Relaxed structures: R-3 ZnGeO3(0001) on R-3m Sb2Te2Se(0001)

3 cells of ZnGeO3(0001) on 4 of Sb2Te2Se(0001), with [01-10] along [1-210]; the film is strained by −2.4% and −2.4% in the plane and +1.9% along its normal. The learned potential PET-MAD placed the film on the substrate, for up to three pairs of terminations. DFT then relaxed up to 6 Å on each side of the interface, with the rest of the substrate held and the rest of the film rigid, and the same atoms of each slab alone.

The interface (24 Ge, 72 O, 24 Sb, 12 Se, 24 Te and 24 Zn atoms), relaxed in r2SCAN+rVV10:
180
Lattice="8.3982 0 0 -4.1991 7.273 0 0 0 60.48" pbc="T T F"
Te -2.095 3.635 6.75
Te 2.104 3.635 6.75
Te -4.194 7.272 6.75
Te 0.005 7.272 6.75
Sb 2.103 1.214 8.473
Sb 6.302 1.214 8.473
Sb 0.004 4.85 8.473
Sb 4.203 4.85 8.473
Se 0.006 2.427 10.27
Se 4.205 2.427 10.27
Se -2.094 6.063 10.27
Se 2.105 6.063 10.27
Sb 0 0 12.063
Sb 4.199 0 12.063
Sb -2.1 3.636 12.063
Sb 2.099 3.636 12.063
Te 2.099 1.212 13.798
Te 6.299 1.212 13.798
Te 0 4.849 13.798
Te 4.199 4.849 13.798
Te 0 2.424 16.907
Te 4.199 2.424 16.907
Te -2.1 6.061 16.907
Te 2.099 6.061 16.907
Sb 0 0 18.641
Sb 4.199 0 18.641
Sb -2.099 3.636 18.641
Sb 2.099 3.636 18.641
Se 2.099 1.212 20.423
Se 6.299 1.212 20.423
Se 0 4.849 20.423
Se 4.199 4.849 20.423
Sb 0 2.424 22.204
Sb 4.199 2.424 22.204
Sb -2.1 6.061 22.204
Sb 2.099 6.061 22.204
Te 0 0 23.938
Te 4.199 0 23.938
Te -2.099 3.636 23.938
Te 2.099 3.636 23.938
Te 2.099 1.212 27.047
Te 6.299 1.212 27.047
Te 0 4.849 27.047
Te 4.199 4.849 27.047
Sb 0 2.424 28.782
Sb 4.199 2.424 28.782
Sb -2.1 6.061 28.782
Sb 2.099 6.061 28.782
Se 6.293 3.635 30.54
Se 4.224 0.04 30.579
Se 2.054 3.644 30.577
Se 4.21 7.241 30.577
Sb 6.224 1.181 32.329
Sb 0.093 4.784 32.321
Sb 4.229 4.925 32.328
Sb 2.101 1.204 32.454
Te 4.217 2.417 34.106
Te -0.005 2.463 34.105
Te -2.131 6.049 34.102
Te 2.096 6.059 34.091
Zn 4.948 1.238 36.678
Zn 0.741 3.64 36.681
Zn -3.437 6.071 36.671
O 6.518 2.152 37.146
O 4.968 4.254 37.148
O -0.835 4.545 37.147
O 2.303 4.568 37.145
O 0.771 6.695 37.145
O 3.378 6.958 37.144
O 0.788 1.836 37.204
O 3.362 2.099 37.206
O -1.897 7.012 37.206
Ge -0.648 1.222 38.153
Ge 3.548 3.651 38.154
Ge -0.646 6.076 38.154
Ge 2.151 1.225 38.344
Ge -2.049 3.65 38.283
Ge 2.151 6.074 38.275
O 3.439 0.292 39.337
O 6.504 0.369 39.286
O 0.698 0.576 39.336
O -0.774 2.725 39.301
O 2.315 2.808 39.336
O 4.912 3.009 39.303
O -1.883 5.215 39.303
O 3.432 5.157 39.287
O 0.716 5.423 39.286
Zn 4.962 1.234 40.166
Zn 0.738 3.655 40.166
Zn -3.445 6.059 40.165
Zn -0.642 1.223 41.021
Zn 3.546 3.645 41.022
Zn -0.649 6.079 41.022
O 3.61 1.864 41.859
O 6.174 2.065 41.858
O 0.868 2.171 41.857
O -0.589 4.288 41.859
O 1.974 4.489 41.858
O 5.067 4.595 41.857
O 3.61 6.713 41.859
O -2.225 6.913 41.858
O 0.868 7.019 41.857
Ge 2.151 1.225 42.791
Ge -2.048 3.649 42.791
Ge 2.151 6.074 42.791
Ge 4.95 1.225 43.071
Ge 0.751 3.649 43.071
Ge -3.448 6.073 43.071
O 6.232 0.279 44.005
O 0.928 0.384 44.003
O 3.49 0.586 44.003
O 2.033 2.703 44.005
O 5.127 2.808 44.003
O -0.709 3.011 44.003
O -2.166 5.127 44.005
O 0.928 5.233 44.003
O 3.49 5.435 44.003
Zn -0.649 1.224 44.843
Zn 3.55 3.649 44.843
Zn -0.649 6.073 44.843
Zn 2.151 1.224 45.701
Zn -2.048 3.649 45.701
Zn 2.151 6.073 45.701
O 6.41 1.864 46.54
O 0.575 2.065 46.539
O 3.668 2.171 46.538
O 2.211 4.288 46.54
O 4.774 4.489 46.539
O -0.531 4.595 46.538
O -1.988 6.713 46.54
O 0.575 6.913 46.539
O 3.668 7.019 46.538
Ge 4.95 1.225 47.472
Ge 0.751 3.649 47.472
Ge -3.448 6.074 47.472
Ge -0.649 1.225 47.752
Ge 3.55 3.649 47.752
Ge -0.649 6.073 47.752
O 0.633 0.279 48.686
O 3.727 0.384 48.684
O 6.289 0.586 48.685
O 4.832 2.703 48.686
O -0.472 2.808 48.684
O 2.09 3.011 48.685
O 0.633 5.127 48.686
O 3.727 5.233 48.684
O -2.109 5.435 48.685
Zn 2.15 1.225 49.536
Zn -2.049 3.649 49.536
Zn 2.15 6.074 49.536
Zn 4.95 1.225 50.356
Zn 0.751 3.649 50.356
Zn -3.448 6.074 50.356
O 0.793 1.881 51.238
O 3.397 2.071 51.238
O 6.458 2.147 51.238
O 4.992 4.306 51.238
O -0.802 4.496 51.238
O 2.259 4.572 51.238
O 0.793 6.73 51.238
O 3.397 6.92 51.238
O -1.94 6.996 51.238
Ge -0.65 1.225 52.245
Ge 3.549 3.649 52.245
Ge -0.65 6.074 52.245
Ge 2.15 1.225 52.398
Ge -2.05 3.649 52.398
Ge 2.15 6.074 52.398
O 3.38 0.289 53.384
O 6.542 0.335 53.382
O 0.724 0.626 53.383
O -0.819 2.714 53.384
O 2.343 2.759 53.382
O 4.923 3.05 53.383
O 3.38 5.138 53.384
O -1.856 5.183 53.382
O 0.724 5.475 53.383
Zn 4.948 1.224 53.721
Zn 0.749 3.649 53.721
Zn -3.45 6.073 53.721

The strained slab of R-3 ZnGeO3(0001) alone (24 Ge, 72 O and 24 Zn atoms), relaxed in r2SCAN+rVV10:
120
Lattice="8.3982 0 0 -4.1991 7.273 0 0 0 30.24" pbc="T T F"
Zn 4.957 1.225 6.671
Zn 0.757 3.649 6.671
Zn -3.442 6.075 6.671
O 0.783 1.823 7.009
O 3.362 2.115 7.008
O 6.525 2.16 7.008
O 4.982 4.248 7.009
O -0.837 4.54 7.007
O 2.325 4.583 7.009
O 0.784 6.672 7.009
O -1.874 7.008 7.009
O 3.362 6.965 7.007
Ge -0.642 1.224 7.994
Ge 3.557 3.648 7.994
Ge -0.642 6.073 7.994
Ge 2.158 1.224 8.146
Ge -2.041 3.649 8.147
Ge 2.157 6.073 8.147
O 3.448 0.303 9.153
O 6.51 0.378 9.154
O 0.714 0.567 9.154
O -0.751 2.728 9.154
O 2.31 2.802 9.153
O 4.914 2.991 9.154
O -1.888 5.227 9.154
O 3.448 5.152 9.153
O 0.715 5.415 9.153
Zn 4.957 1.224 10.035
Zn 0.758 3.648 10.035
Zn -3.44 6.072 10.035
Zn -0.642 1.224 10.854
Zn 3.557 3.648 10.853
Zn -0.642 6.073 10.853
O 3.616 1.863 11.707
O 6.179 2.064 11.706
O 0.874 2.17 11.706
O -0.583 4.287 11.707
O 1.98 4.488 11.706
O 5.073 4.594 11.706
O 3.616 6.712 11.707
O -2.219 6.912 11.706
O 0.874 7.018 11.706
Ge 2.156 1.224 12.639
Ge -2.043 3.648 12.639
Ge 2.156 6.073 12.639
Ge 4.956 1.224 12.919
Ge 0.757 3.648 12.919
Ge -3.442 6.072 12.919
O 6.237 0.278 13.853
O 0.934 0.383 13.851
O 3.495 0.586 13.852
O 2.038 2.702 13.853
O 5.133 2.808 13.851
O -0.704 3.01 13.852
O -2.161 5.126 13.853
O 0.934 5.232 13.851
O 3.495 5.434 13.852
Zn -0.643 1.224 14.691
Zn 3.556 3.648 14.691
Zn -0.643 6.072 14.691
Zn 2.157 1.224 15.549
Zn -2.042 3.648 15.549
Zn 2.157 6.072 15.549
O 6.415 1.863 16.388
O 0.58 2.064 16.388
O 3.673 2.17 16.387
O 2.216 4.287 16.388
O 4.78 4.488 16.388
O -0.526 4.594 16.387
O -1.983 6.712 16.388
O 0.58 6.912 16.388
O 3.673 7.018 16.387
Ge 4.956 1.224 17.321
Ge 0.757 3.648 17.321
Ge -3.442 6.073 17.321
Ge -0.643 1.224 17.6
Ge 3.556 3.648 17.6
Ge -0.643 6.072 17.6
O 0.639 0.278 18.534
O 3.733 0.383 18.532
O 6.295 0.586 18.533
O 4.838 2.702 18.534
O -0.466 2.808 18.532
O 2.095 3.01 18.533
O 0.639 5.126 18.534
O 3.733 5.232 18.532
O -2.104 5.434 18.533
Zn 2.156 1.224 19.385
Zn -2.043 3.648 19.385
Zn 2.156 6.073 19.385
Zn 4.955 1.224 20.205
Zn 0.756 3.648 20.205
Zn -3.443 6.073 20.205
O 0.798 1.88 21.086
O 3.403 2.071 21.086
O 6.464 2.146 21.086
O 4.997 4.305 21.086
O -0.796 4.495 21.086
O 2.265 4.571 21.086
O 0.798 6.729 21.086
O 3.403 6.919 21.086
O -1.934 6.995 21.086
Ge -0.644 1.224 22.093
Ge 3.555 3.649 22.093
Ge -0.644 6.073 22.093
Ge 2.155 1.224 22.246
Ge -2.044 3.648 22.246
Ge 2.155 6.073 22.246
O 3.386 0.288 23.233
O 6.548 0.334 23.231
O 0.729 0.625 23.232
O -0.813 2.713 23.233
O 2.349 2.758 23.231
O 4.928 3.049 23.232
O 3.386 5.137 23.233
O -1.85 5.182 23.231
O 0.729 5.474 23.232
Zn 4.953 1.224 23.569
Zn 0.754 3.648 23.569
Zn -3.445 6.072 23.569
